Relaxed structures from a DFT study of the aqueous cleavage of the Ta-O bond of TaO(OH)2-OTaO(OH)2 (a cluster model of Ta2O5) by oxalic acid; 3 further explicit waters

They can include metastable forms and fragments. Learned potentials proposed many of the starting structures.

The reactants' complex (2 C, 12 H, 14 O and 2 Ta atoms, singlet), relaxed in B3LYP-D4 in a continuum of water:
30
pbc="F F F"
O 2.335 1.878 2.688
Ta 0.573 1.542 2.012
O -1.283 1.287 0.862
O -0.154 0.793 3.615
O 0.918 -0.166 1.145
Ta 0.731 -1.999 0.655
O 1.224 -2.178 -1.05
O 1.803 -3.108 1.799
O -1.081 -2.526 0.829
O -1.222 0.201 -1.481
C -0.228 0.298 -2.25
O 0.761 1.053 -2.124
C -0.247 -0.603 -3.498
O 0.325 -1.779 -3.386
O -0.77 -0.223 -4.534
O -0.14 3.311 2.289
O 1.31 2.301 0.072
O -2.742 -2.048 -1.181
H -1.909 2.027 0.82
H -0.165 -0.15 3.84
H 2.56 -3.642 1.509
H -1.749 -2.438 0.083
H 1.054 1.818 -0.785
H 0.706 -1.952 -2.444
H -0.806 3.854 1.844
H -1.239 0.877 -0.068
H 3.099 2.199 2.186
H 1.21 3.253 -0.09
H -2.255 -1.225 -1.431
H -2.619 -2.653 -1.928

The products' complex (2 C, 12 H, 14 O and 2 Ta atoms, singlet), relaxed in B3LYP-D4 in a continuum of water:
30
pbc="F F F"
O -0.157 1.687 3.692
Ta 0.882 1.139 2.17
O 1.865 0.381 0.266
O 1.015 2.823 1.239
O -0.945 1.032 0.906
Ta -1.13 -2.388 -0.657
O -2.18 -1.356 0.304
O -1.954 -4.126 -0.79
O 0.306 -2.776 0.61
O -1.717 -1.996 -2.626
C -1.13 -1.102 -3.364
O -1.433 -0.799 -4.504
C 0.042 -0.413 -2.611
O 0.266 -0.968 -1.459
O 0.632 0.555 -3.066
O 0.57 -0.726 2.37
O 2.652 1.26 2.926
O -0.319 2.614 -1.202
H 2.287 1.068 -0.273
H 0.701 3.002 0.328
H -2.855 -4.337 -0.503
H 1.166 -3.121 0.322
H -0.904 1.548 0.061
H 0.094 2.093 -1.917
H 0.478 -1.494 1.753
H 1.296 -0.141 -0.357
H -0.313 2.614 3.933
H 3.1 0.522 3.367
H -1.396 0.171 0.722
H -0.92 3.235 -1.641

A reactant or product on its own (2 C, 3 H, 7 O and 1 Ta atoms, singlet), relaxed in B3LYP-D4 in a continuum of water:
13
pbc="F F F"
O 2.924 -0.84 -0.567
C 2.509 -0.564 0.534
O 3.258 -0.614 1.621
C 1.046 -0.119 0.807
O 0.704 0.142 1.944
O 0.312 -0.066 -0.264
Ta -1.608 0.25 -0.755
O -2.607 -0.188 0.604
O -1.939 2.078 -1.19
O -2.09 -0.84 -2.246
H 2.728 -0.353 2.403
H -2.503 2.68 -0.678
H -2.734 -1.566 -2.212
